Relaxed structures from a DFT study of one H2 molecule in amorphous Ta2O5

They can include metastable forms, forms that only their symmetry keeps from distorting, and reference structures, such as a clean host or a free molecule. Many lattices were held, and may come from another functional. Learned potentials proposed many of the starting structures, and made any amorphous part.

A cell of the film with one added H2 (2 H, 75 O and 30 Ta atoms), relaxed in r2SCAN+rVV10:
107
Lattice="11.4141 -0.3485 -0.2164 -0.3485 11.3218 0.1298 -0.2164 0.1297 11.1286" pbc="T T T"
O 3.331 2.272 -0.003
O 9.562 10.365 0.016
O 10.357 6.476 0.14
O 8.624 4.3 0.256
Ta 5.004 10.032 0.525
Ta 0.331 0.056 0.551
Ta 8.565 0.562 0.555
O 6.135 5.51 0.698
O 6.851 10.739 1.044
O -0.083 3.704 1.151
Ta 6.91 3.812 1.332
Ta 10.352 4.914 1.312
O 7.809 2.055 1.371
O 8.645 8.271 1.434
O 10.302 0.763 1.519
O 5.208 3.035 1.533
O 4.612 -0.113 1.824
O 5.072 8.595 1.821
O 1.499 1.684 1.929
Ta 3.36 2.587 1.917
O 2.766 4.311 2.134
O 0.573 10.46 2.241
O 0.569 5.921 2.268
Ta -0.05 2.521 2.77
O 9.881 3.518 2.799
O 9.271 5.938 2.792
O 2.155 7.968 2.842
Ta 2.375 6.051 2.934
O 7.249 4.311 3.047
O 10.842 8.037 3.007
O 4.263 6.371 3.052
Ta 8.995 7.897 3.318
O 3.778 1.822 3.56
Ta 5.294 7.952 3.555
O 7.086 7.486 3.725
Ta 1.102 9.319 3.67
Ta 4.607 0.013 3.752
O 8.749 9.829 3.841
O 10.677 1.014 4.042
O 2.586 10.428 4.036
O 0.877 3.43 4.145
O 5.381 9.815 4.069
Ta 8.877 4.517 4.22
O 6.27 1.08 4.278
O 2.041 5.758 4.747
O 8.446 2.842 4.959
O 10.569 4.838 5.114
O -0.085 10.176 5.075
Ta 9.63 10.875 5.086
O 4.161 7.906 5.211
O 9.512 7.577 5.256
O 7.89 5.464 5.554
O 1.31 8.171 5.615
Ta 7.021 1.891 5.723
O 4.263 0.05 5.818
Ta 0.812 4.345 5.872
O 8.629 0.529 6.043
H 1.537 0.658 6.001
O 5.673 3.153 6.141
O 2.53 3.301 6.214
Ta 2.933 6.98 6.233
O 4.147 5.456 6.327
H 1.336 0.922 6.669
Ta -0.271 8.833 6.688
O 9.859 9.877 6.763
Ta 8.624 6.624 6.851
Ta 4.092 3.704 7.048
O 7.365 7.906 7.125
O -0.051 3.367 7.173
O 1.521 5.678 7.202
O 6.519 0.709 7.271
O 10.386 7.048 7.512
O 7.996 2.648 7.732
Ta 4.402 11.236 7.66
O 5.199 9.53 7.882
O 3.107 7.406 8.047
Ta 8.535 0.694 8.09
O 4.26 1.842 8.124
O 0.795 9.387 8.099
O 10.334 0.984 8.195
O 8.218 5.355 8.298
O 1.774 2.025 8.705
O 7.69 10.305 8.728
O 2.758 10.772 8.67
O 3.853 4.584 8.765
Ta 6.616 8.667 8.841
Ta 0.103 2.874 9.086
O 5.855 6.813 9.112
Ta 2.121 6.038 9.212
Ta 8.153 3.786 9.293
O 9.98 3.558 9.47
O 1.074 4.526 9.575
O 8.396 8.027 9.641
Ta 3.169 1.227 9.707
O 8.168 1.463 9.946
O 1.235 7.525 9.926
Ta 1.635 9.456 9.85
O 6.273 3.869 9.963
Ta 5.126 5.492 10.136
O 4.863 0.274 10.189
O 5.924 9.084 10.506
O -0.004 1.756 10.647
O 3.377 6.062 10.678
O 1.522 11.31 10.781
O 3.205 9.261 10.863
O -0.102 9.581 10.879
Ta 9.506 8.359 11.034

A cell of the film with one added H2 (2 H, 75 O and 30 Ta atoms), relaxed in r2SCAN+rVV10:
107
Lattice="11.4141 -0.3485 -0.2164 -0.3485 11.3218 0.1298 -0.2164 0.1297 11.1286" pbc="T T T"
O 3.311 2.281 -0.023
O 9.569 10.365 0.014
O 10.354 6.477 0.134
O 8.629 4.292 0.242
Ta 8.571 0.554 0.547
Ta 5.007 10.028 0.523
Ta 0.337 0.058 0.559
O 6.133 5.51 0.699
O 6.86 10.726 1.028
O -0.081 3.711 1.142
Ta 6.913 3.799 1.307
Ta 10.352 4.918 1.307
O 7.806 2.044 1.363
O 8.652 8.273 1.438
O 10.301 0.765 1.52
O 5.2 3.032 1.512
O 4.639 -0.12 1.828
O 5.088 8.613 1.835
O 1.489 1.69 1.899
Ta 3.347 2.612 1.889
O 2.753 4.34 2.095
O 0.557 5.932 2.274
O 0.566 10.475 2.263
Ta -0.05 2.525 2.762
O 9.885 3.518 2.791
O 9.275 5.946 2.792
O 2.126 7.979 2.836
Ta 2.367 6.068 2.927
O 7.276 4.307 3.013
O 4.247 6.424 3.035
O 10.841 8.052 3.04
Ta 8.994 7.897 3.324
O 3.727 1.798 3.519
Ta 5.299 7.984 3.574
O 7.085 7.494 3.74
Ta 1.101 9.332 3.689
Ta 4.607 0.027 3.751
O 8.762 9.837 3.841
O 10.684 1.029 4.05
H 4.874 4.505 3.971
O 2.612 10.405 4.033
O 0.894 3.438 4.124
H 4.746 3.784 4.098
O 5.402 9.839 4.091
Ta 8.885 4.517 4.214
O 6.23 1.132 4.304
O 2.053 5.762 4.744
O 8.442 2.848 4.956
O 10.578 4.829 5.105
O -0.058 10.222 5.114
Ta 9.633 10.886 5.086
O 4.157 7.91 5.223
O 9.511 7.581 5.262
O 7.892 5.466 5.541
O 1.301 8.175 5.627
Ta 7.027 1.905 5.749
O 4.242 0.06 5.822
Ta 0.826 4.335 5.863
O 8.622 0.533 6.039
O 5.709 3.171 6.242
O 2.537 3.284 6.207
Ta 2.925 6.981 6.241
O 4.141 5.462 6.364
Ta -0.281 8.841 6.701
Ta 8.622 6.619 6.848
O 9.835 9.875 6.763
Ta 4.086 3.704 7.072
O 7.359 7.895 7.124
O -0.045 3.349 7.153
O 1.519 5.668 7.198
O 6.517 0.693 7.275
O 10.38 7.048 7.516
O 8.005 2.632 7.729
Ta 4.396 11.229 7.658
O 5.195 9.519 7.875
Ta 8.534 0.677 8.09
O 4.257 1.83 8.13
O 3.085 7.41 8.057
O 0.771 9.396 8.12
O 10.333 0.966 8.186
O 8.218 5.344 8.289
O 1.764 1.984 8.677
O 7.683 10.292 8.734
O 2.759 10.752 8.674
O 3.838 4.568 8.787
Ta 6.607 8.655 8.838
Ta 0.107 2.852 9.065
O 5.848 6.8 9.105
Ta 2.111 6.031 9.217
Ta 8.158 3.777 9.289
O 9.983 3.543 9.451
O 1.076 4.506 9.562
O 8.39 8.022 9.643
Ta 3.161 1.215 9.703
O 8.17 1.455 9.94
O 1.222 7.514 9.936
Ta 1.635 9.443 9.863
O 6.275 3.864 9.971
Ta 5.121 5.488 10.142
O 4.854 0.272 10.193
O 5.914 9.067 10.504
O -0.005 1.746 10.636
O 3.372 6.067 10.678
O 1.527 11.3 10.79
O 3.203 9.25 10.877
O -0.096 9.574 10.902
Ta 9.504 8.36 11.032

A cell of the film with one added H2 (2 H, 75 O and 30 Ta atoms), relaxed in r2SCAN+rVV10:
107
Lattice="11.4141 -0.3485 -0.2164 -0.3485 11.3218 0.1298 -0.2164 0.1297 11.1286" pbc="T T T"
Ta 9.729 8.234 -0.088
O 3.314 2.281 -0.027
O 9.582 10.363 0.007
O 10.384 6.484 0.149
O 8.639 4.298 0.252
Ta 8.571 0.56 0.55
Ta 5.016 10.014 0.526
Ta 0.347 0.053 0.556
O 6.153 5.514 0.647
H 2.874 6.734 0.892
O 6.867 10.715 1.025
H 2.229 7.099 1.079
O -0.056 3.738 1.159
Ta 6.91 3.817 1.307
Ta 10.351 4.925 1.319
O 7.788 2.047 1.35
O 8.662 8.274 1.443
O 10.299 0.774 1.512
O 5.194 3.068 1.489
O 4.631 -0.12 1.817
O 5.056 8.586 1.83
O 1.501 1.7 1.927
Ta 3.347 2.626 1.894
O 2.747 4.343 2.137
O 0.561 10.482 2.265
O 0.525 5.951 2.358
Ta -0.055 2.529 2.766
O 9.866 3.518 2.787
O 9.262 5.954 2.8
Ta 2.357 6.09 2.943
O 7.244 4.314 3.024
O 4.256 6.375 3.092
O 2.167 8.013 3.06
O 10.848 8.088 3.058
Ta 9.003 7.899 3.332
O 3.806 1.864 3.525
Ta 5.288 7.961 3.576
Ta 4.616 0.047 3.737
O 7.085 7.515 3.738
Ta 1.09 9.396 3.748
O 8.756 9.84 3.853
O 10.67 1.025 4.041
O 2.567 10.526 4.041
O 0.866 3.438 4.136
O 5.357 9.828 4.068
Ta 8.862 4.516 4.212
O 6.286 1.084 4.267
O 2.018 5.758 4.77
O 8.44 2.843 4.954
O 10.549 4.831 5.115
Ta 9.619 10.892 5.097
O -0.06 10.251 5.163
O 9.516 7.573 5.267
O 4.188 7.918 5.252
O 7.873 5.466 5.541
Ta 7.023 1.887 5.725
O 1.3 8.207 5.678
O 4.274 0.072 5.813
Ta 0.803 4.346 5.864
O 8.625 0.538 6.047
O 5.676 3.149 6.125
O 2.498 3.268 6.203
Ta 2.921 6.987 6.213
O 4.122 5.436 6.294
Ta -0.3 8.846 6.729
Ta 8.625 6.609 6.846
O 9.798 9.863 6.771
Ta 4.078 3.69 7.004
O 7.384 7.904 7.125
O -0.058 3.36 7.167
O 1.506 5.673 7.207
O 6.524 0.705 7.276
O 10.381 7.039 7.528
O 8.013 2.638 7.724
Ta 4.406 11.229 7.654
O 5.213 9.523 7.871
O 3.121 7.389 8.027
Ta 8.539 0.682 8.093
O 4.263 1.826 8.12
O 0.737 9.431 8.145
O 10.339 0.96 8.193
O 8.233 5.337 8.292
O 1.766 1.952 8.668
O 3.876 4.546 8.723
O 2.77 10.742 8.668
Ta 6.62 8.658 8.836
O 7.683 10.303 8.751
Ta 0.126 2.841 9.066
O 5.885 6.79 9.056
Ta 2.129 6.012 9.167
Ta 8.189 3.767 9.287
O 10.01 3.542 9.467
O 1.112 4.484 9.559
Ta 3.178 1.218 9.701
O 8.401 8.025 9.651
O 8.187 1.464 9.942
O 1.258 7.503 9.9
Ta 1.643 9.45 9.857
O 6.303 3.829 9.954
Ta 5.174 5.456 10.072
O 4.86 0.257 10.19
O 5.911 9.042 10.504
O 0.014 1.752 10.649
O 3.428 6.019 10.597
O 1.536 11.299 10.788
O 3.209 9.245 10.875
O -0.076 9.56 10.916

A cell of the film with one added H2 (2 H, 75 O and 30 Ta atoms), relaxed in r2SCAN+rVV10:
107
Lattice="11.4141 -0.3485 -0.2164 -0.3485 11.3218 0.1298 -0.2164 0.1297 11.1286" pbc="T T T"
Ta 9.735 8.238 -0.088
O 3.325 2.286 -0.023
O 9.568 10.377 0.018
O 10.366 6.483 0.139
O 8.632 4.311 0.26
Ta 4.997 10.049 0.534
Ta 0.34 0.063 0.564
Ta 8.566 0.56 0.564
O 6.124 5.515 0.704
O 6.843 10.75 1.068
O -0.072 3.719 1.154
Ta 6.906 3.815 1.32
Ta 10.347 4.922 1.308
O 7.814 2.063 1.368
O 8.668 8.282 1.443
O 10.302 0.776 1.526
O 5.204 3.037 1.523
O 4.589 -0.092 1.811
O 5.057 8.579 1.789
O 1.499 1.679 1.926
Ta 3.355 2.596 1.901
O 2.752 4.314 2.124
O 0.57 5.943 2.257
O 0.549 10.449 2.255
Ta -0.045 2.533 2.768
O 9.882 3.526 2.796
O 9.273 5.952 2.789
Ta 2.361 6.056 2.933
O 2.173 7.981 2.877
O 7.246 4.327 3.032
O 4.26 6.347 3.029
O 10.854 8.029 3.06
Ta 8.995 7.912 3.331
Ta 5.273 7.931 3.522
O 3.781 1.849 3.553
O 7.078 7.514 3.714
Ta 1.1 9.326 3.696
Ta 4.582 0.036 3.753
O 8.808 9.861 3.791
O 5.306 9.804 3.999
O 2.557 10.474 4.036
O 10.702 1.032 4.056
O 0.878 3.454 4.135
Ta 8.869 4.527 4.208
O 6.27 1.05 4.304
O 2.03 5.764 4.744
O 8.427 2.852 4.933
O 10.556 4.844 5.122
O -0.06 10.223 5.117
Ta 9.638 10.894 5.083
O 4.167 7.889 5.201
O 9.484 7.597 5.27
H 6.804 9.891 5.444
O 7.879 5.46 5.549
O 1.305 8.183 5.628
Ta 7.027 1.894 5.732
O 4.266 0.027 5.823
Ta 0.801 4.345 5.876
H 7.213 9.622 6.003
O 8.677 0.596 6.056
O 5.667 3.147 6.14
O 2.509 3.281 6.216
Ta 2.929 6.978 6.226
O 4.131 5.442 6.317
Ta -0.283 8.847 6.703
O 9.833 9.879 6.762
Ta 8.636 6.588 6.859
Ta 4.078 3.693 7.04
O -0.066 3.358 7.168
O 1.515 5.675 7.196
O 7.358 7.826 7.187
O 6.527 0.691 7.266
O 10.397 7.041 7.511
O 7.984 2.641 7.738
Ta 4.409 11.224 7.667
O 5.194 9.514 7.908
O 3.108 7.394 8.042
Ta 8.541 0.683 8.093
O 4.263 1.835 8.117
O 0.773 9.406 8.113
O 10.339 0.966 8.22
O 8.231 5.33 8.309
O 1.768 1.995 8.678
O 7.695 10.287 8.7
O 2.754 10.766 8.666
O 3.854 4.572 8.758
Ta 6.612 8.654 8.871
Ta 0.108 2.856 9.08
O 5.837 6.808 9.141
Ta 2.115 6.035 9.208
Ta 8.154 3.765 9.306
O 9.978 3.53 9.479
O 1.072 4.517 9.56
Ta 3.166 1.227 9.698
O 8.396 8.03 9.663
O 8.161 1.449 9.95
O 1.236 7.527 9.919
Ta 1.639 9.461 9.855
O 6.276 3.856 9.997
Ta 5.113 5.475 10.146
O 4.863 0.271 10.172
O 5.942 9.103 10.529
O 0.019 1.763 10.658
O 3.361 6.042 10.681
O 1.534 11.311 10.792
O 3.212 9.262 10.857
O -0.093 9.588 10.888

A cell of the film with one added H2 (2 H, 75 O and 30 Ta atoms), relaxed in r2SCAN+rVV10:
107
Lattice="11.4141 -0.3485 -0.2164 -0.3485 11.3218 0.1298 -0.2164 0.1297 11.1286" pbc="T T T"
Ta 9.74 8.237 -0.073
O 3.493 2.333 0.068
O 9.55 10.334 0.11
O 10.433 6.474 0.222
H 8.924 4.815 0.434
Ta 8.598 0.587 0.471
H 9.126 4.087 0.527
Ta 0.35 0.076 0.617
Ta 5.021 10.1 0.573
O 5.524 5.017 0.751
O 8.06 2.267 1.146
O 0.062 3.822 1.194
O 6.84 10.941 1.187
Ta 6.677 3.634 1.414
O 8.636 8.205 1.432
Ta 10.739 5.114 1.544
O 10.324 0.784 1.565
O 1.49 1.663 1.874
O 5.293 2.551 1.919
O 5.193 8.623 1.89
Ta 3.332 2.478 2.014
O 4.177 11.161 2.035
O 2.956 4.267 2.235
O 0.916 6.053 2.347
O 0.681 10.43 2.251
Ta -0.027 2.551 2.791
O 9.99 3.582 2.777
O 7.362 4.421 2.922
O 9.43 5.975 2.862
O 10.934 8.026 2.932
O 2.416 7.945 2.964
Ta 2.752 6.031 3.051
O 4.591 6.297 3.182
Ta 9.08 7.946 3.311
Ta 5.419 8.036 3.632
O 3.604 1.731 3.699
Ta 1.195 9.248 3.675
O 8.874 9.876 3.725
Ta 4.583 0.009 3.817
O 7.211 7.577 3.809
O 10.747 1.081 4.1
O 0.966 3.414 4.145
O 2.603 10.373 4.147
O 6.267 1.037 4.167
Ta 8.92 4.501 4.214
O 5.424 9.847 4.2
O 8.395 2.803 4.814
O 2.208 5.703 4.791
Ta 9.715 10.884 5.034
O 10.619 4.756 5.109
O -0.001 10.184 5.057
O 9.594 7.679 5.246
O 4.198 7.892 5.244
O 7.958 5.519 5.495
Ta 7.023 1.815 5.637
O 1.338 8.149 5.62
O 4.253 0.024 5.887
O 8.608 0.424 5.915
Ta 0.913 4.29 5.938
O 5.621 3.023 5.956
Ta 2.96 7 6.288
O 2.59 3.341 6.352
O 4.228 5.504 6.435
Ta -0.187 8.905 6.718
Ta 8.666 6.724 6.778
O 9.961 9.981 6.761
Ta 4.269 3.761 7.111
O 6.532 0.626 7.238
O -0.047 3.402 7.246
O 1.508 5.715 7.198
O 7.301 7.861 7.152
O 8.031 2.519 7.455
O 10.401 7.168 7.527
Ta 4.408 11.24 7.721
Ta 8.554 0.521 7.982
O 5.158 9.501 8.012
O 3.074 7.439 8.089
O 0.881 9.435 8.126
O 10.304 1.012 8.175
O 4.246 1.819 8.169
O 8.379 5.408 8.164
O 5.876 4.134 8.386
O 7.796 10.107 8.569
O 3.535 4.536 8.818
O 2.769 10.831 8.767
O 1.677 2.152 8.903
Ta 7.881 3.774 8.859
Ta 6.58 8.601 8.911
Ta -0.07 2.96 9.171
Ta 2.054 6.045 9.24
O 5.868 6.786 9.34
O 9.603 3.405 9.528
O 0.797 4.663 9.626
Ta 3.126 1.31 9.732
O 8.401 7.957 9.711
O 8.005 1.161 9.79
Ta 1.663 9.492 9.916
Ta 5.088 5.242 9.962
O 1.249 7.598 9.989
O 4.851 0.327 10.306
O 6.889 4.058 10.526
O 3.401 6.098 10.568
O 6.048 9.25 10.571
O -0.146 1.745 10.674
O 1.523 11.379 10.843
O 3.235 9.307 10.944
O -0.101 9.63 10.892

A cell of the film with one added H2 (2 H, 75 O and 30 Ta atoms), relaxed in r2SCAN+rVV10:
107
Lattice="11.4141 -0.3485 -0.2164 -0.3485 11.3218 0.1298 -0.2164 0.1297 11.1286" pbc="T T T"
Ta 9.734 8.219 -0.078
O 3.464 2.342 0.065
H 9.915 3.913 0.111
O 10.391 6.456 0.224
O 9.546 10.318 0.162
H 9.29 4.314 0.321
Ta 8.589 0.511 0.535
Ta 0.359 0.072 0.63
O 5.465 4.812 0.582
Ta 4.988 10.085 0.575
O 6.816 10.868 1.218
O 8.045 2.139 1.329
O 0.245 3.822 1.294
Ta 6.767 3.578 1.388
O 8.61 8.193 1.419
Ta 10.764 5.102 1.543
O 10.356 0.783 1.574
O 1.53 1.623 1.904
O 5.319 2.544 1.904
O 5.16 8.617 1.876
Ta 3.375 2.486 2.016
O 4.158 11.176 2.034
O 0.969 6.13 2.212
O 0.685 10.416 2.238
O 2.977 4.269 2.254
Ta 0.02 2.532 2.791
O 10.013 3.58 2.755
O 7.388 4.474 2.852
O 9.476 5.986 2.851
O 10.922 8.06 2.912
Ta 2.74 6.04 3.04
O 2.43 7.966 3.026
O 4.583 6.311 3.116
Ta 9.074 7.975 3.292
Ta 5.406 8.039 3.626
O 3.624 1.759 3.716
Ta 1.189 9.26 3.7
O 8.854 9.897 3.725
Ta 4.57 0.026 3.817
O 7.2 7.584 3.787
O 10.744 1.091 4.123
O 2.568 10.425 4.133
O 6.227 1.067 4.241
O 0.998 3.403 4.162
Ta 8.94 4.52 4.188
O 5.409 9.855 4.176
O 8.37 2.842 4.807
O 2.216 5.707 4.79
O 10.626 4.755 5.091
O -0.026 10.201 5.061
Ta 9.68 10.909 5.051
O 9.585 7.683 5.221
O 4.217 7.875 5.251
O 7.965 5.534 5.462
O 1.33 8.166 5.616
Ta 7.016 1.868 5.679
O 4.212 0.008 5.878
O 8.606 0.486 5.95
Ta 0.909 4.278 5.915
O 5.64 3.105 6.047
Ta 2.958 7.003 6.29
O 2.617 3.365 6.364
O 4.228 5.521 6.523
Ta -0.211 8.917 6.705
O 9.911 9.959 6.747
Ta 8.641 6.753 6.753
O 7.293 7.913 7.121
O 6.5 0.622 7.229
O -0.028 3.334 7.184
Ta 4.243 3.76 7.189
O 1.454 5.737 7.179
O 7.934 2.537 7.534
O 10.382 7.163 7.505
Ta 4.384 11.233 7.705
Ta 8.5 0.584 8.034
O 5.136 9.501 7.983
O 2.991 7.484 8.081
O 0.838 9.489 8.108
O 10.286 0.977 8.168
O 4.24 1.823 8.173
O 8.289 5.47 8.153
O 7.765 10.161 8.574
O 5.781 4.103 8.682
O 3.393 4.597 8.823
O 2.759 10.829 8.763
O 1.701 2.147 8.869
Ta 7.864 3.857 8.934
Ta 6.569 8.627 8.893
Ta -0.064 2.889 9.121
Ta 1.89 6.067 9.189
O 5.813 6.864 9.327
O 9.643 3.412 9.375
O 0.717 4.656 9.604
Ta 3.132 1.304 9.748
O 8.396 7.998 9.688
O 8.018 1.174 9.882
O 1.114 7.626 9.935
Ta 1.634 9.501 9.893
Ta 4.863 5.403 9.961
O 4.835 0.336 10.319
O 6.016 9.281 10.547
O 3.236 6.219 10.565
O -0.138 1.759 10.676
O 7.377 4.158 10.739
O 1.514 11.378 10.83
O 3.199 9.293 10.93
O -0.124 9.65 10.881

A cell of the film with one added H2 (2 H, 75 O and 30 Ta atoms), relaxed in r2SCAN+rVV10:
107
Lattice="11.4141 -0.3485 -0.2164 -0.3485 11.3218 0.1298 -0.2164 0.1297 11.1286" pbc="T T T"
O 3.274 2.275 -0.027
Ta 9.599 8.348 -0.036
O 9.525 10.435 0.001
O 8.651 4.304 0.242
O 10.186 6.678 0.429
Ta 4.958 10.006 0.542
Ta 0.321 0.067 0.579
Ta 8.528 0.579 0.577
O 6.131 5.533 0.694
O 6.803 10.762 1.032
O -0.106 3.639 1.194
Ta 6.883 3.823 1.319
Ta 10.334 4.907 1.331
O 7.796 2.084 1.393
O 5.181 3.044 1.51
O 8.544 8.442 1.536
O 10.266 0.752 1.557
O 5.069 8.589 1.848
O 1.475 1.637 1.94
Ta 3.335 2.574 1.902
O 4.228 11.202 1.963
O 2.748 4.293 2.139
O 0.578 5.907 2.204
O 0.502 10.423 2.269
Ta -0.071 2.503 2.782
O 9.87 3.552 2.812
O 9.228 5.958 2.826
Ta 2.363 6.046 2.934
O 2.116 7.959 2.884
O 7.219 4.325 3.035
O 4.243 6.365 3.048
O 10.799 8.033 3.098
Ta 8.945 7.912 3.346
O 3.763 1.828 3.551
Ta 5.266 7.947 3.589
Ta 1.06 9.313 3.712
Ta 4.567 0.011 3.762
O 7.049 7.475 3.799
O 8.726 9.835 3.931
O 2.546 10.431 4.028
O 10.65 1.029 4.093
O 0.869 3.436 4.134
O 5.335 9.808 4.094
Ta 8.835 4.528 4.229
O 6.238 1.058 4.29
O 2.006 5.748 4.739
O 8.401 2.834 4.937
O 10.532 4.826 5.132
O -0.076 10.207 5.149
Ta 9.623 10.886 5.145
O 4.121 7.885 5.228
O 9.482 7.573 5.312
O 7.857 5.439 5.592
O 1.275 8.154 5.646
Ta 6.997 1.875 5.727
O 4.195 0.044 5.826
Ta 0.774 4.319 5.863
O 8.594 0.528 6.076
O 5.637 3.129 6.134
O 2.486 3.259 6.228
Ta 2.885 6.955 6.237
O 4.098 5.425 6.312
Ta -0.313 8.814 6.725
O 9.832 9.861 6.816
Ta 8.599 6.612 6.875
Ta 4.059 3.676 7.036
O -0.091 3.284 7.118
O 1.479 5.651 7.193
O 7.336 7.889 7.155
O 6.467 0.68 7.272
O 10.354 7.026 7.561
O 7.932 2.631 7.736
Ta 4.35 11.208 7.662
O 5.152 9.5 7.874
Ta 8.461 0.676 8.12
O 4.22 1.817 8.138
O 3.082 7.347 8.062
O 0.766 9.341 8.142
O 10.271 0.918 8.208
O 8.205 5.335 8.33
O 1.708 1.835 8.64
O 2.731 10.712 8.698
O 3.853 4.557 8.755
O 7.619 10.292 8.759
Ta 6.558 8.64 8.851
Ta 0.094 2.77 9.019
O 5.8 6.787 9.103
Ta 2.109 5.989 9.204
Ta 8.142 3.757 9.303
O 9.966 3.464 9.408
O 1.117 4.402 9.481
Ta 3.136 1.19 9.715
O 8.311 8.013 9.699
O 1.203 7.46 9.945
Ta 1.582 9.42 9.893
O 8.119 1.473 9.965
O 6.266 3.847 10.016
Ta 5.104 5.464 10.142
O 4.815 0.246 10.2
O 5.862 9.06 10.519
H 10.989 5.576 10.562
O -0.001 1.744 10.65
H -0.309 5.176 10.732
O 3.345 6.001 10.687
O 1.513 11.275 10.83
O 3.155 9.22 10.908
O -0.167 9.588 10.891

A cell of the film with one added H2 (2 H, 75 O and 30 Ta atoms), relaxed in r2SCAN+rVV10:
107
Lattice="10.9757 0.3254 0.1783 0.3258 10.6961 0.3065 0.1779 0.3026 11.4036" pbc="T T T"
Ta 8.611 6.434 0.327
O 10.541 2.43 0.424
O 1.089 4.459 0.434
O 1.533 10.511 0.362
O 7.238 2.148 0.615
Ta 4.278 6.007 0.77
O 10.353 6.904 1.129
O 3.372 4.556 1.414
O 2.303 7.073 1.421
O 7.534 7.631 1.439
O 6.614 10.235 1.373
Ta 0.415 0.716 1.538
O 9.361 0.713 1.613
O 4.714 1.631 1.705
O 7.945 5.139 1.74
O 1.685 2.044 1.781
Ta 5.987 8.604 1.943
O 4.06 9.068 2.135
Ta 1.765 3.88 2.25
O 5.097 6.548 2.512
Ta 2.455 8.358 2.86
O 1.534 9.963 2.888
O 11.008 4.849 2.963
Ta 8.668 1.036 3.442
O 6.807 1.145 3.433
O 3.341 3.112 3.412
Ta 5.098 2.077 3.512
O 8.708 3.011 3.477
O 6.1 3.68 3.463
Ta 7.822 4.622 3.481
O 0.737 7.436 3.537
O 10.732 1.399 3.588
O 2.118 5.155 3.785
O 6.115 8.636 3.88
O 9.046 9.851 4.237
O 9.185 5.921 4.266
Ta 11.199 6.155 4.408
O 3.358 7.724 4.358
O 4.715 0.266 4.637
Ta 4.966 6.634 4.59
O 1.208 2.769 4.653
O 6.824 5.938 4.728
Ta 2.758 3.802 5.219
Ta 0.261 1.168 5.331
O 9.111 1.123 5.389
O 4.395 2.52 5.362
O 4.117 5.213 5.408
Ta 6.092 9.384 5.708
O 2.087 0.658 5.852
O 1.003 5.092 5.929
O 10.279 7.178 6.039
O 7.912 8.321 6.048
O 8.495 4.331 6.129
O 5.299 7.68 6.105
Ta 9.359 9.865 6.14
O 11.204 10.197 6.107
Ta 8.38 6.348 6.154
Ta 3.84 0.946 6.438
O 7.347 10.667 6.465
H 2.085 8.954 6.709
H 2.767 8.691 6.847
O 10.622 2.549 6.901
O 2.865 3.09 7.065
O 4.861 9.897 7.145
O 6.939 6.233 7.437
O 8.178 2.103 7.608
Ta 0.324 6.086 7.577
O 2.308 6.455 7.59
O 5.336 1.671 7.719
Ta 9.286 3.686 7.795
O 9.377 5.832 7.835
Ta 6.985 0.78 8.063
O 9.106 10.197 8.143
O 10.931 8.225 8.229
O 3.121 0.932 8.363
O 11.153 4.487 8.491
O 4.717 4.597 8.485
O 0.709 10.564 8.833
Ta 3.453 2.833 8.945
O 7.646 4.132 8.944
Ta 3.45 5.998 8.934
O 4.993 7.198 8.994
O 6.681 9.657 9.043
Ta 6.496 5.529 9.12
O 2.487 4.384 9.565
O 3.271 9.267 9.57
Ta 10.277 9.464 9.557
O 9.774 2.861 9.654
O 0.684 6.067 9.698
O 1.771 2.171 9.847
O 7.202 1.25 9.947
Ta 5.137 9.071 9.878
Ta 2.141 10.788 9.907
Ta 0.34 3.898 10.279
O 7.522 6.547 10.314
O 4.696 2.59 10.361
O 9.293 8.225 10.503
O 0.896 8.63 10.588
O 3.102 6.668 10.7
O 5.075 10.704 10.888
O 9.774 10.87 10.854
O 9.743 5.134 10.991
O 5.439 5.355 10.976
Ta 9.001 1.863 11.127
Ta 1.134 6.951 11.36
Ta 5.784 1.448 11.467
O 5.358 8.124 11.567
